Relaxed structures: amorphous P0.7In0.3O2.2 on GaN

The learned potential PET-MAD made the insulator by melting and quenching. DFT then relaxed each cell, the stacks only partly.

A periodic stack with two interfaces, and hydrogen caps where the channel is cut (Ga120H18In11N120O88P25), relaxed in r2SCAN:
382
Lattice="9.5674 5.5237 0 -9.5674 5.5237 0 0 0 48.2616" pbc="T T T"
Ga -1.574 2.719 0.002
Ga 6.398 5.513 0.099
Ga -1.593 8.254 0.114
Ga 1.624 8.264 0.061
Ga 4.785 8.258 0.12
Ga -3.206 5.509 0.163
N -7.989 4.614 0.612
N -1.559 4.587 0.557
N 1.578 4.604 0.576
N 4.814 4.564 0.618
N -6.339 7.341 0.557
N 3.196 7.279 0.649
N 0.028 7.352 0.622
N -0.001 1.816 0.678
N -4.801 4.58 0.706
N -3.189 7.363 0.748
N 6.379 7.355 0.681
N -1.584 10.099 0.667
Ga 1.589 4.608 2.539
Ga -3.186 1.845 2.622
Ga 0.003 1.838 2.598
Ga -7.979 4.611 2.582
Ga -4.793 4.604 2.631
Ga -1.574 4.599 2.562
Ga 4.781 4.597 2.587
Ga 3.188 7.342 2.596
Ga -6.372 7.363 2.555
Ga -3.196 7.373 2.648
Ga 0.007 7.353 2.587
Ga -1.588 10.125 2.613
N 0 0 3.237
N -4.784 2.762 3.237
N -1.595 2.762 3.237
N 1.595 2.762 3.237
N 4.784 2.762 3.237
N -6.378 5.524 3.237
N -3.189 5.524 3.237
N 0 5.524 3.237
N 3.189 5.524 3.237
N 6.378 5.524 3.237
N -1.595 8.286 3.237
N 1.595 8.286 3.237
Ga 0 0 5.194
Ga -4.784 2.762 5.194
Ga -1.595 2.762 5.194
Ga 1.595 2.762 5.194
Ga 4.784 2.762 5.194
Ga -6.378 5.524 5.194
Ga -3.189 5.524 5.194
Ga 0 5.524 5.194
Ga 3.189 5.524 5.194
Ga 6.378 5.524 5.194
Ga -1.595 8.286 5.194
Ga 1.595 8.286 5.194
N -3.189 1.841 5.835
N 0 1.841 5.835
N 3.189 1.841 5.835
N -7.973 4.603 5.835
N -4.784 4.603 5.835
N -1.595 4.603 5.835
N 1.595 4.603 5.835
N 4.784 4.603 5.835
N 7.973 4.603 5.835
N -3.189 7.365 5.835
N 0 7.365 5.835
N 3.189 7.365 5.835
Ga -3.189 1.841 7.792
Ga 0 1.841 7.792
Ga 3.189 1.841 7.792
Ga -7.973 4.603 7.792
Ga -4.784 4.603 7.792
Ga -1.595 4.603 7.792
Ga 1.595 4.603 7.792
Ga 4.784 4.603 7.792
Ga 7.973 4.603 7.792
Ga -3.189 7.365 7.792
Ga 0 7.365 7.792
Ga 3.189 7.365 7.792
N 0 0 8.432
N -4.784 2.762 8.432
N -1.595 2.762 8.432
N 1.595 2.762 8.432
N 4.784 2.762 8.432
N -6.378 5.524 8.432
N -3.189 5.524 8.432
N 0 5.524 8.432
N 3.189 5.524 8.432
N 6.378 5.524 8.432
N -1.595 8.286 8.432
N 1.595 8.286 8.432
Ga 0 0 10.389
Ga -4.784 2.762 10.389
Ga -1.595 2.762 10.389
Ga 1.595 2.762 10.389
Ga 4.784 2.762 10.389
Ga -6.378 5.524 10.389
Ga -3.189 5.524 10.389
Ga 0 5.524 10.389
Ga 3.189 5.524 10.389
Ga 6.378 5.524 10.389
Ga -1.595 8.286 10.389
Ga 1.595 8.286 10.389
N -3.189 1.841 11.029
N 0 1.841 11.029
N 3.189 1.841 11.029
N -7.973 4.603 11.029
N -4.784 4.603 11.029
N -1.595 4.603 11.029
N 1.595 4.603 11.029
N 4.784 4.603 11.029
N 7.973 4.603 11.029
N -3.189 7.365 11.029
N 0 7.365 11.029
N 3.189 7.365 11.029
H -3.189 1.841 12.049
H 0 1.841 12.049
H 3.189 1.841 12.049
H -7.973 4.603 12.049
H -1.595 4.603 12.049
H 4.784 4.603 12.049
H -3.189 7.365 12.049
H 0 7.365 12.049
H 3.189 7.365 12.049
H -3.189 1.841 16.009
H 0 1.841 16.009
H 3.189 1.841 16.009
H -7.973 4.603 16.009
H -1.595 4.603 16.009
H 4.784 4.603 16.009
H -3.189 7.365 16.009
H 0 7.365 16.009
H 3.189 7.365 16.009
N -3.189 1.841 17.029
N 0 1.841 17.029
N 3.189 1.841 17.029
N -7.973 4.603 17.029
N -4.784 4.603 17.029
N -1.595 4.603 17.029
N 1.595 4.603 17.029
N 4.784 4.603 17.029
N 7.973 4.603 17.029
N -3.189 7.365 17.029
N 0 7.365 17.029
N 3.189 7.365 17.029
Ga 0 0 17.669
Ga -4.784 2.762 17.669
Ga -1.595 2.762 17.669
Ga 1.595 2.762 17.669
Ga 4.784 2.762 17.669
Ga -6.378 5.524 17.669
Ga -3.189 5.524 17.669
Ga 0 5.524 17.669
Ga 3.189 5.524 17.669
Ga 6.378 5.524 17.669
Ga -1.595 8.286 17.669
Ga 1.595 8.286 17.669
N 0 0 19.626
N -4.784 2.762 19.626
N -1.595 2.762 19.626
N 1.595 2.762 19.626
N 4.784 2.762 19.626
N -6.378 5.524 19.626
N -3.189 5.524 19.626
N 0 5.524 19.626
N 3.189 5.524 19.626
N 6.378 5.524 19.626
N -1.595 8.286 19.626
N 1.595 8.286 19.626
Ga -3.189 1.841 20.266
Ga 0 1.841 20.266
Ga 3.189 1.841 20.266
Ga -7.973 4.603 20.266
Ga -4.784 4.603 20.266
Ga -1.595 4.603 20.266
Ga 1.595 4.603 20.266
Ga 4.784 4.603 20.266
Ga 7.973 4.603 20.266
Ga -3.189 7.365 20.266
Ga 0 7.365 20.266
Ga 3.189 7.365 20.266
N -3.189 1.841 22.223
N 0 1.841 22.223
N 3.189 1.841 22.223
N -7.973 4.603 22.223
N -4.784 4.603 22.223
N -1.595 4.603 22.223
N 1.595 4.603 22.223
N 4.784 4.603 22.223
N 7.973 4.603 22.223
N -3.189 7.365 22.223
N 0 7.365 22.223
N 3.189 7.365 22.223
Ga 0 0 22.863
Ga -4.784 2.762 22.863
Ga -1.595 2.762 22.863
Ga 1.595 2.762 22.863
Ga 4.784 2.762 22.863
Ga -6.378 5.524 22.863
Ga -3.189 5.524 22.863
Ga 0 5.524 22.863
Ga 3.189 5.524 22.863
Ga 6.378 5.524 22.863
Ga -1.595 8.286 22.863
Ga 1.595 8.286 22.863
N 0 0 24.82
N -4.784 2.762 24.82
N -1.595 2.762 24.82
N 1.595 2.762 24.82
N 4.784 2.762 24.82
N -6.378 5.524 24.82
N -3.189 5.524 24.82
N 0 5.524 24.82
N 3.189 5.524 24.82
N 6.378 5.524 24.82
N -1.595 8.286 24.82
N 1.595 8.286 24.82
Ga 3.189 1.85 25.418
Ga -1.601 4.604 25.435
Ga 4.786 4.603 25.446
Ga -1.589 10.126 25.45
Ga -0.009 1.836 25.475
Ga -3.194 1.851 25.482
Ga -7.982 4.618 25.482
Ga -4.771 4.598 25.481
Ga 1.599 4.596 25.479
Ga -3.19 7.367 25.514
Ga -0.007 7.379 25.496
Ga 3.191 7.376 25.493
N 3.182 1.887 27.319
N -1.611 4.631 27.328
N 7.972 4.615 27.344
N -0.042 1.845 27.422
N -3.217 1.876 27.438
N -4.762 4.602 27.428
N 4.781 4.622 27.383
N -7.985 4.674 27.439
N 1.604 4.59 27.463
N -3.222 7.391 27.533
N -0.023 7.41 27.48
N 3.171 7.396 27.467
Ga 1.563 2.711 28.028
Ga -1.616 2.802 28.029
Ga 4.72 2.812 28.014
Ga -0.021 5.532 27.978
Ga 3.201 5.543 28.04
Ga 6.384 5.543 27.98
Ga -6.347 5.565 27.959
Ga -3.177 5.516 28.118
Ga 9.514 5.542 28.126
Ga 1.58 8.349 28.083
Ga -4.794 2.782 28.158
Ga -1.623 8.362 28.153
O -5.789 6.072 29.664
O 1.703 1.97 29.758
O -1.525 3.138 29.837
O -0.185 5.3 29.783
O 6.506 5.434 29.787
O 3.621 5.574 29.83
O 1.611 8.837 29.837
O -2.705 5.37 29.912
O 9.031 5.476 29.911
O -1.767 8.805 29.95
O -4.722 3.014 29.964
O 3.945 3.052 29.977
P -1.448 4.587 30.376
P -6.485 7.235 30.386
P 7.747 4.77 30.456
P 3.52 4.544 30.965
O 2.089 4.287 31.328
P 1.646 8.461 31.336
O 3.06 7.763 31.544
P 4.551 8.381 31.477
O 0.607 7.424 31.646
O -1.224 4.592 31.869
O 7.607 4.894 31.943
O -6.405 7.077 31.856
O 4.599 4.584 31.974
O -5.089 4.217 32.143
O 5.438 7.372 32.127
O 1.561 9.719 32.168
In 0.535 5.528 32.496
In -6.581 5.402 33.113
In 6.122 5.645 33.296
O 2.351 5.826 33.389
O 1.827 1.391 34.082
O -0.485 5.994 34.264
O -3.092 6.186 34.337
O -2.369 1.678 34.357
O 3.093 7.876 34.54
P 3.069 6.279 34.608
O 4.476 5.793 34.736
O 6.899 4.352 34.799
O -4.179 3.303 34.934
O -1.802 4.039 34.884
P -1.836 5.667 34.866
O -6.201 4.718 35.049
P 2.266 2.093 35.326
P -2.695 2.813 35.261
O 1.794 3.615 35.29
P -5.661 3.378 35.447
O -5.82 7.58 35.593
O 2.155 6.019 35.859
P 7.126 4.37 36.293
O -1.675 5.992 36.449
O 1.448 1.504 36.533
P 1.798 4.625 36.61
O -1.69 8.465 36.608
O -2.604 2.61 36.751
O 8.089 5.435 36.775
O 3.811 8.454 36.858
O 5.862 4.352 37.144
O 0.486 4.627 37.237
In 4.446 2.853 37.404
O 3.029 4.358 37.425
P -2.073 7.165 37.412
O -3.546 7.083 37.726
O -7.55 5.111 38.026
P 1.771 1.073 38.069
In -1.528 1.519 38.135
O 2.986 1.834 38.558
O 0.46 1.461 38.749
O -1.223 7.074 38.653
In 3.245 9.101 38.762
O -4.428 4.4 38.92
O 1.412 8.052 38.962
O -2.449 2.894 39.611
O 7.49 5.702 39.66
P -3.358 4.063 39.923
O 4.275 7.315 40.007
O -0.295 9.582 40.1
P 1.052 8.646 40.306
O -2.65 5.271 40.446
P 8.389 5.168 40.721
In -1.235 6.634 40.697
O 2.172 9.512 40.803
O -4.193 3.639 41.308
O 0.495 7.582 41.269
P 4.823 7.685 41.331
O -0.402 0.641 41.556
O -0.392 3.526 41.581
O 7.378 4.545 41.78
O -2.576 7.672 41.957
O 5.9 6.896 42.061
O 3.526 7.728 42.317
In -1.687 1.976 42.492
O -0.625 5.7 42.825
P -2.358 8.888 42.813
P -0.174 4.207 42.916
O 1.298 4.193 43.425
O 5.952 3.784 43.599
O -1.085 8.84 43.685
P 3.16 7.419 43.784
O -1.065 3.445 43.93
O 1.739 7.013 43.995
O 7.695 6.317 44.381
O 4.205 6.507 44.355
In -0.43 7.012 44.441
O 3.329 8.898 44.46
O -2.701 6.859 44.551
In 5.088 4.784 45.119
In 1.516 4.291 45.433
P 7.871 6.389 45.857
P -3.046 7.166 45.962
P 3.258 9.093 46.011
O 0.19 5.744 46.204
O -4.206 8.218 46.316
O 1.392 2.585 46.448
O 3.383 4.874 46.381
O -6.345 5.051 46.383
O 9.069 5.602 46.431
O -1.764 2.271 46.473
O 6.55 5.609 46.458
O 1.965 8.395 46.489
O -1.746 7.829 46.568
O 4.514 8.401 46.556
O -3.446 5.854 46.651
Ga 0.013 5.558 48.067
Ga 1.578 2.73 48.205
Ga 3.212 5.434 48.169
Ga -6.364 5.495 48.229
Ga 9.546 5.535 48.243
Ga -4.732 8.255 48.225

A periodic stack with two interfaces, and hydrogen caps where the channel is cut (Ga120H18In11N120O88P25), relaxed in r2SCAN:
382
Lattice="9.5674 5.5237 0 -9.5674 5.5237 0 0 0 47.0936" pbc="T T T"
Ga -3.154 5.525 0.031
Ga -1.6 2.739 0.065
Ga -4.737 2.764 0.096
Ga 0.02 5.493 0.096
Ga 3.142 5.507 0.085
Ga 1.595 8.329 0.184
N -7.901 4.677 0.511
N 3.231 1.919 0.644
N -4.773 4.63 0.609
N 0.004 7.389 0.619
N 3.183 7.397 0.612
N -1.609 10.116 0.571
N -0.01 1.834 0.651
N -1.581 4.589 0.674
N 1.588 4.579 0.726
N 4.723 4.682 0.736
N 6.384 7.304 0.669
N -3.194 7.359 0.651
Ga 7.957 4.608 2.543
Ga 0 1.844 2.587
Ga 3.197 1.862 2.576
Ga -7.961 4.634 2.574
Ga -4.784 4.614 2.583
Ga -1.595 4.595 2.614
Ga 1.599 4.588 2.628
Ga 4.786 4.616 2.625
Ga 6.387 7.342 2.586
Ga -3.195 7.367 2.591
Ga -0.012 7.365 2.61
Ga 3.198 7.36 2.616
N 0 0 3.237
N -4.784 2.762 3.237
N -1.595 2.762 3.237
N 1.595 2.762 3.237
N 4.784 2.762 3.237
N -6.378 5.524 3.237
N -3.189 5.524 3.237
N 0 5.524 3.237
N 3.189 5.524 3.237
N 6.378 5.524 3.237
N -1.595 8.286 3.237
N 1.595 8.286 3.237
Ga 0 0 5.194
Ga -4.784 2.762 5.194
Ga -1.595 2.762 5.194
Ga 1.595 2.762 5.194
Ga 4.784 2.762 5.194
Ga -6.378 5.524 5.194
Ga -3.189 5.524 5.194
Ga 0 5.524 5.194
Ga 3.189 5.524 5.194
Ga 6.378 5.524 5.194
Ga -1.595 8.286 5.194
Ga 1.595 8.286 5.194
N -3.189 1.841 5.835
N 0 1.841 5.835
N 3.189 1.841 5.835
N -7.973 4.603 5.835
N -4.784 4.603 5.835
N -1.595 4.603 5.835
N 1.595 4.603 5.835
N 4.784 4.603 5.835
N 7.973 4.603 5.835
N -3.189 7.365 5.835
N 0 7.365 5.835
N 3.189 7.365 5.835
Ga -3.189 1.841 7.792
Ga 0 1.841 7.792
Ga 3.189 1.841 7.792
Ga -7.973 4.603 7.792
Ga -4.784 4.603 7.792
Ga -1.595 4.603 7.792
Ga 1.595 4.603 7.792
Ga 4.784 4.603 7.792
Ga 7.973 4.603 7.792
Ga -3.189 7.365 7.792
Ga 0 7.365 7.792
Ga 3.189 7.365 7.792
N 0 0 8.432
N -4.784 2.762 8.432
N -1.595 2.762 8.432
N 1.595 2.762 8.432
N 4.784 2.762 8.432
N -6.378 5.524 8.432
N -3.189 5.524 8.432
N 0 5.524 8.432
N 3.189 5.524 8.432
N 6.378 5.524 8.432
N -1.595 8.286 8.432
N 1.595 8.286 8.432
Ga 0 0 10.389
Ga -4.784 2.762 10.389
Ga -1.595 2.762 10.389
Ga 1.595 2.762 10.389
Ga 4.784 2.762 10.389
Ga -6.378 5.524 10.389
Ga -3.189 5.524 10.389
Ga 0 5.524 10.389
Ga 3.189 5.524 10.389
Ga 6.378 5.524 10.389
Ga -1.595 8.286 10.389
Ga 1.595 8.286 10.389
N -3.189 1.841 11.029
N 0 1.841 11.029
N 3.189 1.841 11.029
N -7.973 4.603 11.029
N -4.784 4.603 11.029
N -1.595 4.603 11.029
N 1.595 4.603 11.029
N 4.784 4.603 11.029
N 7.973 4.603 11.029
N -3.189 7.365 11.029
N 0 7.365 11.029
N 3.189 7.365 11.029
H -3.189 1.841 12.049
H 0 1.841 12.049
H 3.189 1.841 12.049
H -7.973 4.603 12.049
H -1.595 4.603 12.049
H 4.784 4.603 12.049
H -3.189 7.365 12.049
H 0 7.365 12.049
H 3.189 7.365 12.049
H -3.189 1.841 16.009
H 0 1.841 16.009
H 3.189 1.841 16.009
H -7.973 4.603 16.009
H -1.595 4.603 16.009
H 4.784 4.603 16.009
H -3.189 7.365 16.009
H 0 7.365 16.009
H 3.189 7.365 16.009
N -3.189 1.841 17.029
N 0 1.841 17.029
N 3.189 1.841 17.029
N -7.973 4.603 17.029
N -4.784 4.603 17.029
N -1.595 4.603 17.029
N 1.595 4.603 17.029
N 4.784 4.603 17.029
N 7.973 4.603 17.029
N -3.189 7.365 17.029
N 0 7.365 17.029
N 3.189 7.365 17.029
Ga 0 0 17.669
Ga -4.784 2.762 17.669
Ga -1.595 2.762 17.669
Ga 1.595 2.762 17.669
Ga 4.784 2.762 17.669
Ga -6.378 5.524 17.669
Ga -3.189 5.524 17.669
Ga 0 5.524 17.669
Ga 3.189 5.524 17.669
Ga 6.378 5.524 17.669
Ga -1.595 8.286 17.669
Ga 1.595 8.286 17.669
N 0 0 19.626
N -4.784 2.762 19.626
N -1.595 2.762 19.626
N 1.595 2.762 19.626
N 4.784 2.762 19.626
N -6.378 5.524 19.626
N -3.189 5.524 19.626
N 0 5.524 19.626
N 3.189 5.524 19.626
N 6.378 5.524 19.626
N -1.595 8.286 19.626
N 1.595 8.286 19.626
Ga -3.189 1.841 20.266
Ga 0 1.841 20.266
Ga 3.189 1.841 20.266
Ga -7.973 4.603 20.266
Ga -4.784 4.603 20.266
Ga -1.595 4.603 20.266
Ga 1.595 4.603 20.266
Ga 4.784 4.603 20.266
Ga 7.973 4.603 20.266
Ga -3.189 7.365 20.266
Ga 0 7.365 20.266
Ga 3.189 7.365 20.266
N -3.189 1.841 22.223
N 0 1.841 22.223
N 3.189 1.841 22.223
N -7.973 4.603 22.223
N -4.784 4.603 22.223
N -1.595 4.603 22.223
N 1.595 4.603 22.223
N 4.784 4.603 22.223
N 7.973 4.603 22.223
N -3.189 7.365 22.223
N 0 7.365 22.223
N 3.189 7.365 22.223
Ga 0 0 22.863
Ga -4.784 2.762 22.863
Ga -1.595 2.762 22.863
Ga 1.595 2.762 22.863
Ga 4.784 2.762 22.863
Ga -6.378 5.524 22.863
Ga -3.189 5.524 22.863
Ga 0 5.524 22.863
Ga 3.189 5.524 22.863
Ga 6.378 5.524 22.863
Ga -1.595 8.286 22.863
Ga 1.595 8.286 22.863
N 0 0 24.82
N -4.784 2.762 24.82
N -1.595 2.762 24.82
N 1.595 2.762 24.82
N 4.784 2.762 24.82
N -6.378 5.524 24.82
N -3.189 5.524 24.82
N 0 5.524 24.82
N 3.189 5.524 24.82
N 6.378 5.524 24.82
N -1.595 8.286 24.82
N 1.595 8.286 24.82
Ga -7.955 4.594 25.428
Ga -1.596 4.606 25.411
Ga -3.195 1.846 25.502
Ga 0.008 1.84 25.476
Ga 3.19 1.848 25.482
Ga -4.783 4.6 25.484
Ga 1.588 4.588 25.473
Ga 4.78 4.602 25.485
Ga 7.958 4.612 25.463
Ga -3.191 7.363 25.491
Ga -0.003 7.375 25.462
Ga 3.193 7.353 25.462
N -7.899 4.562 27.34
N -1.594 4.604 27.292
N 0.016 1.787 27.444
N 3.204 1.854 27.432
N 1.542 4.532 27.42
N -4.779 4.591 27.446
N 4.757 4.592 27.44
N 7.918 4.644 27.404
N 3.193 7.294 27.388
N -0.022 7.404 27.412
N -3.207 1.872 27.494
N -3.191 7.353 27.475
Ga 0.044 10.969 27.939
Ga -1.564 2.787 27.998
Ga -6.365 5.526 28.036
Ga -3.159 5.479 28.039
Ga -0.023 5.536 27.963
Ga 1.602 8.26 28.032
Ga 4.784 2.765 28.094
Ga 3.125 5.461 28.062
Ga 6.314 5.545 28.123
Ga -1.615 8.321 28.058
Ga 4.722 8.276 28.107
Ga 1.595 2.697 28.169
O 0.395 10.083 29.575
O -1.208 3.239 29.741
O 2.704 4.845 29.797
O -2.844 5.177 29.836
O -0.367 5.625 29.763
O 1.825 7.585 29.756
O 4.89 2.849 29.948
O -6.425 5.618 29.871
O 5.76 5.679 29.913
O 4.203 8.4 29.896
O -1.723 8.787 29.87
O 1.667 2.122 29.964
P -1.45 4.666 30.309
O 8.103 5.784 30.437
P -0.805 9.856 30.494
P 2.987 7.945 30.705
P -7.199 6.558 30.814
P 6.643 6.03 31.155
P 2.759 5.152 31.292
P 4.61 2.823 31.439
O 3.444 6.569 31.419
O -3.047 1.959 31.479
O -6.067 7.277 31.691
O -1.354 4.626 31.807
O -8.085 5.908 31.811
O 2.534 8.835 31.786
O 3.868 4.179 31.889
O -0.507 9.497 31.909
O 1.48 5.087 32.047
O 6.576 5.078 32.301
O -3.8 8.083 32.328
O -4.534 4.428 32.539
In -2.641 3.388 32.982
In 1.291 9.723 33.234
O -0.904 2.288 33.556
In -2.128 8.842 33.557
In 0.181 6.011 33.732
O -0.122 8.04 33.818
P -4.984 4.241 33.987
O -1.944 5.245 34.112
O 0.001 0.003 34.333
O -6.462 4.16 34.309
O -6.876 6.929 34.369
O -4.113 3.097 34.543
O 2.33 6.086 34.484
P -0.493 1.38 34.669
O -4.437 5.585 34.742
O -2.774 7.415 35.032
O 6.887 4.578 35.128
P -2.927 5.919 35.108
P 2.158 2.22 35.436
O 2.561 3.714 35.36
O 0.577 2.153 35.58
O 0.449 5.062 35.649
O -1.692 1.288 35.694
P 1.967 5.224 35.669
P 7.235 5.446 36.292
O -2.696 5.282 36.465
O 2.528 1.754 36.926
O 2.58 5.583 37.002
O 6.059 5.917 37.108
O 8.34 4.875 37.192
O 4.363 3.33 37.704
P -5.948 7.605 38.029
In 4.306 5.449 38.091
O -5.145 6.36 38.231
In -3.295 5.421 38.378
O -1.681 6.822 38.54
O 4.196 7.402 38.811
O -3.444 3.503 39.064
In 8.953 5.382 39.057
O 0.517 9.204 39.193
O 0.344 1.65 39.318
O 2.75 2.365 39.321
O 1.359 6.77 39.447
P -4.707 2.902 39.669
O -2.696 8.752 39.686
P -2.075 7.308 39.906
O 4.999 4.85 40.014
P 0.785 7.969 40.025
P 1.57 1.763 40.23
O -5.633 3.975 40.181
O 7.43 5.483 40.445
P 6.322 4.44 40.593
O -3.032 6.377 40.569
O -7.645 5.905 40.724
O -0.744 7.603 40.753
O 5.425 7.604 40.987
O 1.455 2.806 41.317
O 1.398 8.404 41.421
In -6.715 4.471 41.902
O 6.217 3.884 42.01
P 4.933 7.453 42.446
O 4.557 6.038 42.792
O -5.364 5.787 42.871
In 0.04 7.885 42.941
O 3.906 8.441 42.853
O -0.706 9.78 43.075
O 0.035 1.13 43.204
O -3.243 2.255 43.237
O 1.57 4.854 43.294
O -1.369 6.36 43.269
In 1.417 2.736 43.381
O 3.751 2.644 43.607
O -7.891 4.758 43.684
In 5.219 4.331 43.759
P 0.226 10.789 43.789
P -5.158 6.803 43.927
O -3.609 7.26 43.882
O 1.441 7.194 44.342
P -2.247 6.665 44.451
P 1.577 5.674 44.564
P -3.163 2.104 44.794
O 6.326 6.114 45.107
O 1.545 2.308 45.342
O -1.846 2.683 45.284
O 2.926 5.432 45.326
O -2.655 5.486 45.316
O -1.547 7.783 45.252
O -0.209 10.713 45.278
O -4.393 2.819 45.363
O 0.357 5.229 45.412
O -5.396 6.326 45.374
O 5.659 3.752 45.667
Ga 6.301 5.382 46.916
Ga -0.009 0.043 47.029
Ga 1.587 2.773 47.041
Ga -6.267 5.678 46.993
Ga 4.822 2.859 47.081
Ga -1.638 8.284 47.055
